Relaxed structures: amorphous Si47H36N17 at 2.160 g/cm³

A learned potential made each cell by melting and quenching, and DFT then relaxed it at 0 K.

A cell of the glass, at a fixed density (H49N23Si64), relaxed in r2SCAN+rVV10:
136
Lattice="11.8582 0 0 0 11.8582 0 0 0 11.8582" pbc="T T T"
Si 11.581 10.241 0.007
Si 7.592 10.089 0.227
Si 2.05 9.955 0.423
N 11.586 3.922 0.565
H 6.336 10.81 0.636
Si 10.488 0.423 0.695
Si 2.787 3.741 0.703
Si 2.278 0.359 0.836
H 10.496 7.322 0.828
Si 4.606 0.563 0.895
N 1.993 5.254 0.87
Si 5.392 2.691 1.021
H 1.841 2.687 1.094
H 9.068 4.911 1.155
N 4.132 7.033 1.169
N 6.523 5.679 1.497
Si 11.092 8.504 1.508
H 11.574 3.967 1.578
H 6.397 8.229 1.568
N 4.129 3.654 1.726
Si 2.676 6.486 1.853
H 1.443 0.761 2.008
N 6.805 2.973 1.982
Si 5.614 7.061 2.016
Si 1.486 8.428 2.1
H 4.559 9.263 2.409
Si 8.165 9.976 2.509
Si 9.188 0.288 2.656
H 10.753 2.42 2.735
Si 6.735 4.512 2.745
Si 5.553 0.211 3.049
Si 7.341 1.667 2.991
H 0.004 4.466 3.142
H 10.227 5.803 3.18
H 3.086 5.948 3.152
H 8.899 5.095 3.303
Si 9.88 8.746 3.405
Si 4.044 3.621 3.458
H 1.514 1.878 3.611
H 1.278 6.101 3.618
N 5.31 7.215 3.716
Si 11.464 3.195 3.779
N 8.028 4.867 3.774
N 5.444 4.518 3.911
Si 4.696 8.843 3.85
H 2.801 4.219 3.986
H 2.841 0.689 4.128
Si 6.456 10.256 4.071
Si 2.389 9.086 4.179
N 0.985 2.359 4.33
Si 4.14 1.452 4.36
H 7.534 2.222 4.359
Si 10.326 6.696 4.369
Si 10.964 10.299 4.664
Si 1.257 10.962 4.78
H 10.5 3.475 4.86
Si 5.302 5.935 4.89
Si 0.666 6.329 4.933
Si 9.627 0.236 4.997
Si 8.047 5.138 5.469
H 0.751 5.021 5.646
H 3.998 5.859 5.568
N 9.428 6.135 5.742
Si 7.717 11.035 5.807
Si 1.56 2.309 5.981
N 6.629 6 6.02
H 8.18 3.87 6.214
Si 1.577 8.05 6.153
H 3.648 10.44 6.187
Si 3.866 2.238 6.555
H 4.578 3.557 6.567
Si 11.465 9.257 6.698
Si 1.098 0.187 6.81
H 10.869 4.187 6.805
H 7.185 2.025 7
Si 10.599 0.846 7.088
N 9.927 8.538 7.126
Si 11.544 2.938 7.164
Si 9.731 6.833 7.295
Si 6.937 0.619 7.452
Si 3.301 7.376 7.539
Si 8.648 9.691 7.47
Si 3.062 10.929 7.485
Si 6.722 6.626 7.658
H 11.751 10.19 7.813
H 2.399 6.26 8.038
H 5.58 9.81 7.957
H 0.164 6.646 8.058
Si 4.655 0.668 8.215
H 5.435 3.429 8.222
N 11.096 6.24 8.173
N 8.386 6.475 8.291
Si 6.669 8.845 8.294
H 7.931 4.066 8.395
H 0.231 2.785 8.543
H 2.354 3.229 8.487
H 5.861 5.814 8.522
Si 8.944 11.739 8.621
H 10.297 3.817 8.836
H 3.657 4.964 8.844
Si 2.525 9.131 8.83
N 5.579 3.374 9.229
H 1.097 9.235 9.251
Si 10.992 5.01 9.368
Si 7.267 3.437 9.546
H 2.554 0.392 9.707
H 7.892 2.115 9.666
Si 1.758 3.261 9.844
Si 4.369 4.355 9.971
Si 8.823 6.781 9.981
H 9.538 8.083 10.009
H 0.274 0.257 10.103
N 0.682 4.63 10.072
H 11.049 2.376 10.341
H 6.361 11.327 10.277
Si 1.477 1.024 10.541
H 10.989 9.985 10.514
Si 4.94 11.748 10.482
N 9.87 5.533 10.58
Si 6.654 8.515 10.629
Si 3.779 9.714 10.646
H 2.803 6.954 10.732
N 3.141 3.534 10.886
N 5.056 5.586 10.93
N 4.948 8.431 10.884
N 7.519 4.252 11.048
N 7.415 6.976 10.957
Si 8.722 0.014 11.052
Si 4.155 6.983 11.327
H 7.755 1.11 11.365
H 5.575 3.137 11.516
Si 6.626 5.586 11.614
H 0.157 6.615 11.632
Si 10.629 2.615 11.741
Si 9.132 4.336 11.65
Si 0.599 5.225 11.721

A cell of the glass, at a fixed density (H49N23Si64), relaxed in r2SCAN+rVV10:
136
Lattice="11.8582 0 0 0 11.8582 0 0 0 11.8582" pbc="T T T"
H 0.268 8.547 0.217
N 7.121 8.588 0.211
Si 5.351 11.736 0.171
Si 6.249 2.013 0.368
N 4.318 9.399 0.39
H 2.857 5.815 0.501
N 9.735 9.745 0.481
H 5.008 2.799 0.697
Si 10.02 4.202 0.788
H 9.376 7.227 0.797
H 1.871 10.281 0.786
Si 2.633 3.228 0.913
Si 5.728 5.418 1.012
Si 2.1 1.024 1.121
Si 8.594 8.442 1.093
Si 5.622 8.513 1.128
H 11.681 11.303 1.228
Si 0.475 4.232 1.319
H 9.6 0.664 1.432
N 4.984 6.964 1.371
Si 0.585 7.97 1.548
Si 2.95 9.545 1.459
Si 7.863 4.769 1.597
H 0.036 6.618 1.745
Si 3.306 6.581 1.706
N 2.293 7.968 1.791
Si 10.776 10.373 1.925
H 7.768 11.066 2
Si 9.758 1.953 2.19
Si 7.489 2.566 2.233
Si 6.296 11.013 2.223
Si 0.34 2.019 2.277
Si 4.25 4.117 2.298
H 8.428 8.701 2.527
N 11.611 9.047 2.626
N 5.885 9.319 2.636
N 3.452 10.345 2.911
H 9.833 10.911 2.903
Si 2.757 0.069 3.078
N 3.353 5.485 3.054
H 9.564 6.861 3.335
Si 8.785 5.607 3.511
Si 0.402 4.048 3.584
H 1.371 11.645 3.616
Si 5.798 2.994 3.725
H 5.762 6.071 3.686
Si 4.64 9.483 3.862
H 4.361 7.164 4.132
H 3.456 0.781 4.166
H 5.246 1.46 4.296
Si 11.619 8.602 4.321
Si 6.022 0.019 4.38
Si 2.357 4.963 4.371
H 11.493 7.132 4.361
N 3.937 8.037 4.438
Si 9.952 1.683 4.502
Si 0.317 1.141 4.569
Si 10.169 4.093 4.582
Si 6.851 5.989 4.688
H 3.196 3.886 4.963
H 1.558 1.701 5.144
N 1.278 8.99 5.081
N 10.275 9.336 5.098
N 5.308 10.472 5.143
N 9.267 0.236 5.299
H 6.774 7.29 5.373
H 9.527 8.698 5.351
N 0.043 11.459 5.422
N 1.965 6.246 5.475
Si 2.539 7.878 5.455
H 2.696 11.146 5.522
Si 6.286 4 5.772
Si 7.682 0.392 5.921
Si 1.403 10.532 5.854
Si 10.345 10.874 5.852
H 8.528 7.469 6.394
H 4.797 6.292 6.477
H 3.713 2.546 6.666
Si 10.551 4.993 6.682
Si 0.837 6.014 6.834
Si 5.744 10.152 6.843
H 0.898 1.886 6.853
Si 7.673 2.477 6.88
H 3.397 4.856 6.891
H 6.843 8.068 7.003
Si 4.394 3.789 7.121
H 0.441 7.417 7.12
N 3.14 8.297 7.051
N 7.354 10.895 7.063
N 5.953 8.498 7.239
Si 4.608 7.456 7.338
Si 9.303 6.838 7.507
N 1.377 10.416 7.587
N 10.22 10.68 7.596
Si 9.884 2.969 7.666
H 3.298 1.05 7.807
N 4.391 10.605 7.84
H 10.289 7.888 7.866
Si 0.024 1.676 8.035
Si 2.892 9.69 8.07
Si 8.623 10.894 8.319
Si 11.8 11.138 8.336
Si 6.197 1.71 8.53
Si 4.359 0.336 8.585
H 8.658 0.427 8.849
H 4.55 6.821 8.767
Si 1.546 5.27 8.912
H 6.875 5.736 9.303
Si 4.955 3.725 9.358
Si 8.054 6.64 9.479
H 2.797 9.283 9.481
Si 1.003 3.08 9.647
H 11.827 10.666 9.741
Si 9.285 3.382 9.824
H 11.797 7.927 9.847
N 8.318 9.986 9.816
H 5.823 8.95 9.883
Si 3.579 5.958 9.967
Si 11.854 6.462 10.157
Si 7.007 2.929 10.266
Si 7.221 8.675 10.28
H 3.144 7.357 10.396
Si 3.154 2.698 10.536
H 2.348 11.274 10.485
Si 9.757 5.53 10.63
H 10.202 11.632 10.6
Si 3.433 0.411 10.768
H 6.204 11.036 11.036
Si 9.028 10.923 11.1
Si 11.047 2.684 11.167
H 4.052 9.116 11.305
H 5.606 5.167 11.417
H 11.21 1.235 11.458
H 0.667 6.34 11.49
H 10.447 9.243 11.781
H 8.12 11.811 11.824

A cell of the glass, at a fixed density (H49N23Si64), relaxed in r2SCAN+rVV10:
136
Lattice="11.8582 0 0 0 11.8582 0 0 0 11.8582" pbc="T T T"
H 7.276 4.847 0.004
Si 4.777 8.827 0.134
Si 9.239 0.78 0.169
Si 10.458 4.535 0.182
Si 11.126 9.421 0.213
H 1.829 10.568 0.308
Si 3.106 11.255 0.325
N 11.301 6.036 0.44
Si 6.788 7.715 0.617
H 0.661 9.608 0.587
Si 1.61 2.089 0.949
H 5.622 3.618 0.917
Si 11.243 1.511 1.003
Si 7.753 9.75 1.086
N 4.353 10.265 1.068
N 2.905 0.859 1.174
H 1.942 9.018 1.372
H 4.429 5.606 1.754
Si 0.264 6.242 1.985
N 1.974 6.516 2.076
Si 9.835 9.327 2.11
N 6.89 10.99 2.061
Si 8.13 0.398 2.231
Si 10.216 3.252 2.202
Si 6.315 4.026 2.159
H 3.987 7.915 2.153
H 0.966 10.849 2.174
Si 7.106 6.182 2.309
Si 2.526 8.12 2.35
H 4.486 2.394 2.535
H 0.228 4.849 2.5
Si 5.25 10.614 2.526
H 2.757 4.07 2.628
Si 3.248 5.47 2.636
H 8.575 6.168 2.591
Si 0.129 0.102 2.669
Si 3.561 1.273 2.72
Si 8.026 2.665 2.896
H 7.8 8.573 3.239
Si 1.428 1.911 3.345
H 5.359 4 3.299
Si 11.045 7.758 3.313
Si 9.927 11.294 3.345
H 6.402 6.639 3.535
N 4.406 11.808 3.462
N 5.308 9.26 3.622
N 2.438 8.725 3.982
Si 11.54 3.161 4.153
Si 6.903 9.071 4.294
H 0.559 10.515 4.352
Si 0.763 9.046 4.539
H 0.711 4.415 4.638
H 4.551 2.618 4.733
Si 3.991 8.88 4.712
H 9.296 8.608 4.82
H 7.389 10.382 4.752
H 10.531 5.391 4.853
Si 3.674 5.874 4.9
H 0.633 6.658 5.041
Si 8.216 3.399 5.157
Si 4.337 11.765 5.202
Si 9.548 0.018 5.497
H 3.123 0.703 5.515
H 4.507 4.795 5.459
N 4.371 7.364 5.472
H 8.088 0.186 5.649
Si 1.431 5.516 5.572
N 7.04 7.956 5.622
Si 9.326 5.428 5.741
Si 10.173 2.24 5.819
Si 8.746 7.71 5.866
N 4.107 10.18 5.859
N 5.69 0.698 5.962
Si 5.323 2.386 5.975
H 0.386 0.228 6.086
N 6.758 3.309 6.099
H 10.023 10.862 6.466
H 6.552 4.194 6.572
Si 5.722 7.437 6.557
Si 0.29 9.112 6.896
H 3.356 3.207 6.954
H 7.208 10.617 6.964
N 4.23 2.783 7.25
H 2.52 0.701 7.381
H 2.881 7.482 7.425
Si 6.48 11.844 7.353
N 5.995 5.981 7.456
Si 0.463 11.475 7.45
Si 4.321 9.935 7.555
Si 0.665 5.326 7.708
Si 9.972 8.549 7.678
H 6.955 5.818 7.758
N 5.363 8.593 7.759
Si 10.208 5.054 7.942
H 3.547 5.382 7.907
Si 1.519 7.497 8.001
N 1.915 0.317 8.105
Si 10.032 2.696 8.087
H 9.325 9.802 8.168
H 3.049 9.724 8.259
N 5.125 11.277 8.301
Si 8.215 1.259 8.472
H 1.427 4.311 8.483
Si 10.486 0.451 8.749
Si 4.796 5.57 8.67
Si 4.472 2.68 8.943
H 5.457 1.628 9.186
Si 9.784 6.92 9.361
Si 5.696 8.172 9.385
N 5.178 4.135 9.487
Si 2.334 0.751 9.708
H 8.052 4.946 9.674
H 7.456 10.838 9.704
N 2.989 2.361 9.769
N 4.66 6.846 9.796
Si 5.003 11.123 10.007
Si 1.509 7.926 10.232
Si 7.798 7.763 10.283
H 1.576 9.413 10.32
H 5.49 4.222 10.447
N 5.186 9.458 10.407
H 1.085 0.713 10.504
N 3.434 11.563 10.521
H 5.972 0.08 10.739
Si 7.886 2.05 10.673
H 1.813 4.567 10.708
Si 8.265 10.024 10.654
Si 10.297 11.069 10.699
Si 8.345 4.312 10.981
Si 2.594 3.38 11.137
H 11.292 3.681 11.133
Si 3.497 7.123 11.075
Si 11.299 7.307 11.095
H 6.511 1.922 11.231
H 3.842 3.839 11.787
H 3.372 5.877 11.829

A cell of the glass, at a fixed density (H49N23Si64), relaxed in r2SCAN+rVV10:
136
Lattice="11.8582 0 0 0 11.8582 0 0 0 11.8582" pbc="T T T"
H 3.1 2.583 0.049
N 10.237 0.854 0.19
N 2.93 5.738 0.247
H 9.491 9.993 0.217
Si 3.419 10.979 0.327
N 0.103 5.812 0.44
H 4.863 7.583 0.401
Si 0.014 1.367 0.512
Si 8.029 9.947 0.481
Si 3.431 7.37 0.641
N 7.19 6.759 0.689
Si 11.365 7.428 0.697
Si 1.112 11.17 0.707
Si 6.009 0.09 1.018
Si 6.15 5.428 0.989
H 0.665 8.286 1.098
Si 1.552 5.241 1.184
N 7.674 11.492 1.243
Si 7.246 2.586 1.343
H 1.521 3.775 1.324
Si 9.158 0.53 1.511
N 4.68 10.907 1.531
N 5.844 1.626 1.817
H 0.009 2.114 1.792
Si 7.549 8.055 1.793
H 4.116 3.635 1.857
N 6.926 4.172 1.897
H 5.087 5.883 1.908
H 3.236 1.419 1.961
N 8.736 2.086 2.091
H 9.516 4.586 2.197
Si 9.762 7.76 2.339
H 10.014 11.508 2.314
Si 4.343 2.293 2.454
N 1.743 5.945 2.739
Si 2.784 7.351 2.871
Si 9.552 3.329 2.992
Si 0.541 10.794 2.959
Si 4.565 10.248 3.188
H 7.821 5.987 3.491
H 8.39 0.103 3.644
Si 7.245 4.621 3.598
Si 6.128 8.454 3.61
Si 2.338 9.535 3.63
Si 10.861 9.2 3.779
Si 11.616 3.206 4.046
Si 0.753 5.413 4.053
Si 10.823 6.846 4.113
Si 11.643 0.838 4.278
N 8.409 3.552 4.304
Si 4.513 6.944 4.384
Si 9.335 0.353 4.763
Si 4.002 2.851 4.815
Si 5.328 4.786 4.868
Si 5.349 11.254 5.137
H 6.828 11.372 5.075
H 9.933 6.53 5.239
H 11.067 3.493 5.421
Si 8.27 2.309 5.531
Si 7.592 8.64 5.452
Si 9.504 9.978 5.501
H 6.816 1.99 5.587
H 8.318 5.324 5.882
Si 2.054 9.645 5.918
H 5.013 10.035 5.931
Si 1.744 5.995 6.108
Si 4.294 1.05 6.318
H 5.734 5.038 6.265
Si 3.352 7.754 6.27
Si 2.638 3.889 6.44
Si 0.231 0.727 6.554
Si 8.081 6.614 6.556
H 6.79 9.125 6.61
H 11.256 11.468 7.032
Si 2.346 11.726 6.954
N 8.665 2.68 7.184
H 6.26 3.563 7.229
H 6.801 6.427 7.296
H 3.814 4.056 7.367
Si 0.036 6.961 7.388
N 11.649 2.123 7.544
H 9.351 0.398 7.597
Si 0.62 9.149 7.718
Si 10.125 9.477 7.724
H 7.348 11.02 7.768
H 10.437 4.345 7.993
Si 9.773 7.202 8.048
Si 10.155 2.901 8.063
Si 1.229 3.003 8.057
Si 7.236 2.977 8.141
H 4.843 6.318 8.327
Si 4.11 7.593 8.44
Si 8.675 11.214 8.404
H 0.713 4.31 8.548
Si 4.759 1.162 8.587
H 5.389 4.704 8.796
N 6.396 1.687 8.948
H 7.408 6.849 8.929
Si 2.283 10.357 8.933
H 11.748 0.638 8.972
H 6.861 9.165 8.975
H 2.943 7.329 9.326
N 7.701 4.062 9.422
Si 2.819 2.112 9.634
H 3.507 5.078 9.632
Si 5.499 9.084 9.564
N 11.313 0.098 9.713
N 9.847 2.461 9.729
Si 6.359 5.064 9.831
H 0.914 6.285 9.789
N 7.01 6.64 9.841
N 8.455 0.081 9.988
H 10.689 5.132 10.045
Si 4.593 11.15 10.099
H 2.195 0.918 10.272
Si 0.438 10.681 10.33
Si 9.95 0.854 10.373
Si 7.043 1.031 10.412
H 11.483 9.441 10.394
Si 8.673 3.351 10.641
Si 0.16 5.31 10.635
H 0.921 4.056 10.719
H 5.587 8.481 10.905
N 3.233 3.078 11.032
Si 3.788 4.693 11.024
H 8.623 8.359 10.955
H 9.312 6.146 11.147
Si 8.107 6.985 11.095
H 7.23 9.911 11.112
N 5.786 0.18 11.173
H 10.914 7.88 11.222
H 0.467 2.272 11.3
N 5.5 4.886 11.336
N 7.577 2.289 11.503
H 9.233 4.246 11.661
H 2.772 8.473 11.688

A cell of the glass, at a fixed density (H47N23Si62), relaxed in r2SCAN+rVV10:
132
Lattice="11.7512 0 0 0 11.7512 0 0 0 11.7512" pbc="T T T"
N 7.254 5.155 0.062
H 0.49 3.917 0.348
H 2.445 5.658 0.326
Si 6.553 8.261 0.376
Si 4.723 6.959 0.45
Si 1.482 1.976 0.702
Si 9.09 2.562 0.852
H 5.727 0.684 1.048
Si 11.606 5.085 1.02
H 4.365 2.442 1.235
H 3.509 7.239 1.235
Si 2.288 11.589 1.2
Si 6.056 5.24 1.296
Si 6.749 11.4 1.366
H 0.932 5.802 1.715
Si 0.253 10.539 1.759
Si 8.407 8.067 1.873
Si 5.191 3.27 2.15
H 2.203 3.729 2.122
H 3.287 9.036 2.086
Si 8.548 0.802 2.221
N 1.778 2.813 2.238
Si 9.889 4.223 2.331
H 6.106 10.4 2.258
H 6.713 5.748 2.547
Si 0.288 8.372 2.633
H 6.25 2.42 2.746
H 0.921 2.973 2.768
Si 10.788 0.416 2.908
H 1.761 5.711 3.136
H 4.827 0.21 3.223
H 4.305 3.767 3.241
Si 8.726 6.125 3.242
H 5.854 7.59 3.191
Si 3.368 11.7 3.208
Si 2.48 8.827 3.318
H 2.641 2.141 3.673
Si 10.461 2.549 3.915
Si 8.857 9.214 3.969
N 1.713 5.393 4.097
H 10.087 6.443 4.119
H 6.765 11.402 4.116
N 3.38 7.598 4.221
N 2.901 10.361 4.165
N 2.898 1.346 4.329
H 6.517 4.258 4.276
H 0.737 5.247 4.328
Si 8.541 1.357 4.434
Si 5.098 7.804 4.449
Si 10.706 7.935 4.618
H 2.014 1.099 4.786
H 5.322 2.147 4.782
Si 9.874 11.237 4.795
Si 6.94 10.185 4.946
Si 7.541 5.047 5.011
N 5.399 9.412 5.008
H 1.47 3.124 5.211
Si 2.655 6.336 5.16
H 7.433 1.829 5.312
H 8.628 4.098 5.356
Si 3.948 10.207 5.483
Si 4.212 1.612 5.567
H 0.899 9.468 5.567
Si 0.092 3.019 5.711
N 3.936 5.43 5.94
H 11.339 4.379 6.009
N 4.5 11.732 6.109
Si 5.338 6.433 6.27
H 8.102 8.056 6.316
N 1.664 7.01 6.42
N 6.824 5.639 6.468
N 7.13 10.78 6.589
Si 1.555 8.716 6.662
N 3.195 9.315 6.727
H 7.773 3.047 6.765
H 7.99 11.267 6.828
N 3.814 2.616 6.885
H 9.065 5.421 7.064
H 2.176 11.489 7.143
Si 10.34 11.712 7.062
Si 3.575 4.315 7.188
H 11.256 5.692 7.256
Si 5.735 11.454 7.278
H 9.082 0.722 7.351
N 1.897 4.519 7.522
Si 0.056 1.679 7.639
Si 0.93 5.957 7.586
N 7.582 3.333 7.722
Si 8.561 8.27 7.702
N 4.946 7.3 7.778
Si 7.864 5.093 7.907
Si 4.094 8.736 8.033
N 5.801 1.124 8.162
H 1.547 3.825 8.179
Si 2.02 0.591 8.349
H 9.185 7.071 8.309
Si 10.128 9.792 8.325
Si 4.127 1.764 8.415
H 6.127 9.621 8.528
N 5.219 10.127 8.475
N 4.612 4.652 8.566
H 7.383 8.607 8.553
Si 0.522 9.025 8.708
Si 7.111 2.099 8.789
Si 5.218 6.185 9.084
H 8.18 1.16 9.226
N 6.932 6.02 9.219
H 3.248 8.587 9.221
Si 11.148 2.895 9.52
Si 9.545 4.545 9.642
H 0.679 3.645 9.731
Si 0.853 6.959 9.669
Si 4.88 3.444 9.824
Si 1.256 10.819 9.943
H 2.488 4.576 10.039
H 4.78 0.473 10.237
N 6.518 2.95 10.17
Si 5.054 10.761 10.242
N 4.302 6.54 10.534
Si 9.395 9.921 10.524
Si 2.659 5.913 10.637
Si 7.509 6.567 10.788
Si 10.836 6.088 10.87
Si 7.844 3.724 11.051
H 4.281 3.833 11.107
Si 7.126 10.278 11.157
Si 3.046 10.168 11.279
H 2.319 2.641 11.418
Si 11.16 11.162 11.411
Si 11.038 1.722 11.548
Si 9.438 7.774 11.468
H 2.837 8.745 11.633

A cell of the glass, at a fixed density (H49N23Si63), relaxed in r2SCAN+rVV10:
135
Lattice="11.8068 0 0 0 11.8068 0 0 0 11.8068" pbc="T T T"
H 4.278 9.721 0.194
N 0.958 2.899 0.285
H 8.617 4.246 0.438
H 8.766 6.254 0.491
Si 11.134 10.32 0.607
H 7.321 8.795 0.831
Si 7.536 3.369 0.949
Si 0.546 1.384 1.017
N 3.403 3.969 0.981
N 3.645 6.674 1.129
H 1.435 8.13 1.119
Si 4.282 10.935 1.057
Si 2.455 5.449 1.232
Si 10.216 0.593 1.267
N 10.955 4.807 1.346
H 5.071 2.088 1.478
Si 9.671 5.972 1.615
N 6.305 4.336 1.74
Si 6.451 11.432 1.782
Si 4.792 3.483 1.893
Si 0.916 9.269 1.919
H 10.311 7.221 2.078
Si 6.954 8.669 2.257
N 6.167 7.078 2.361
Si 8.762 1.937 2.461
Si 4.445 7.187 2.581
N 1.511 5.576 2.741
Si 2.658 10.638 2.679
Si 0.089 4.562 2.814
Si 6.898 5.583 2.802
H 5.825 9.49 2.782
H 9.796 2.94 2.879
H 0.524 3.162 2.852
N 8.618 5.464 2.921
H 4.05 8.562 2.873
Si 1.913 0.996 2.954
H 9.963 9.535 2.957
N 4.322 3.466 3.559
Si 8.68 9.356 3.682
H 6.73 3.01 3.769
N 3.854 6.212 3.899
Si 5.731 0.384 4.038
Si 0.273 8.562 3.998
H 3.181 10.162 3.996
Si 3.785 1.925 4.146
Si 2.176 6.228 4.247
H 10.951 7.633 4.186
H 8.329 10.696 4.226
H 10.899 0.329 4.321
N 11.053 4.901 4.29
Si 7.475 1.881 4.382
N 6.331 5.301 4.399
Si 4.69 4.85 4.514
Si 9.319 5.107 4.484
H 6.532 7.977 4.556
Si 0.372 1.009 4.653
N 1.692 7.827 4.746
H 0.001 9.791 4.802
H 6.88 4.58 4.864
H 8.91 8.473 4.854
H 0.062 2.388 5.108
H 9.156 6.301 5.356
H 4.395 8.273 5.481
N 1.723 5.257 5.678
H 0.986 0.354 5.84
Si 11.798 5.078 5.849
Si 5.841 8.383 5.785
Si 8.505 3.351 5.891
H 4.324 4.571 5.895
Si 6.139 10.722 5.906
H 2.066 10.738 5.955
H 11.344 6.412 6.326
Si 1.824 8.393 6.376
H 3.522 10.131 6.37
Si 3.511 2.052 6.502
H 7.471 11.091 6.459
H 10.832 11.292 6.515
H 3.505 0.568 6.627
N 2.525 10.091 6.61
H 0.464 8.652 6.845
H 5.132 11.156 6.922
N 11.373 4.032 7.177
H 8.126 7.188 7.213
Si 2.365 5.67 7.264
Si 6.696 6.811 7.332
Si 10.187 2.734 7.378
Si 7.005 4.453 7.354
N 2.753 7.347 7.36
Si 10.654 0.456 7.629
Si 5.444 2.744 7.614
H 3.57 4.893 7.592
H 10.017 6.676 7.832
H 10.73 8.629 8.068
H 8.284 1.604 8.326
Si 2.332 10.839 8.408
N 10.191 6.08 8.629
Si 2.599 2.132 8.725
Si 11.462 4.954 8.683
N 1.316 5.422 8.66
H 6.254 7.113 8.72
H 8.325 8.451 8.711
Si 6.878 1.297 8.759
H 4.411 8.649 8.913
Si 0.757 0.691 8.972
Si 3.135 7.888 9.018
Si 4.095 0.29 9.311
Si 11.21 9.258 9.327
Si 9.721 11.081 9.391
H 5.066 5.08 9.488
H 9.903 6.539 9.484
Si 6.274 11.015 9.455
Si 4.757 3.656 9.631
Si 7.812 4.275 9.566
Si 9.772 3.043 9.746
Si 1.618 9.319 9.931
Si 8.11 9.252 9.938
N 2.953 3.569 10.007
Si 2.248 5.301 10.091
N 3.451 6.508 10.061
N 11.123 4.134 10.192
H 7.776 5.581 10.288
H 6.979 8.612 10.674
Si 6.471 2.713 10.783
Si 9.374 0.986 10.936
Si 10.048 8.649 11.207
Si 0.953 11.566 11.164
H 5.03 8.185 11.256
Si 3.187 0.54 11.41
Si 7.025 0.465 11.358
H 5.633 5.863 11.412
Si 4.514 6.821 11.422
N 1.418 5.423 11.597
H 10.523 7.283 11.6
Si 2.659 2.83 11.704
Si 0.062 4.323 11.738
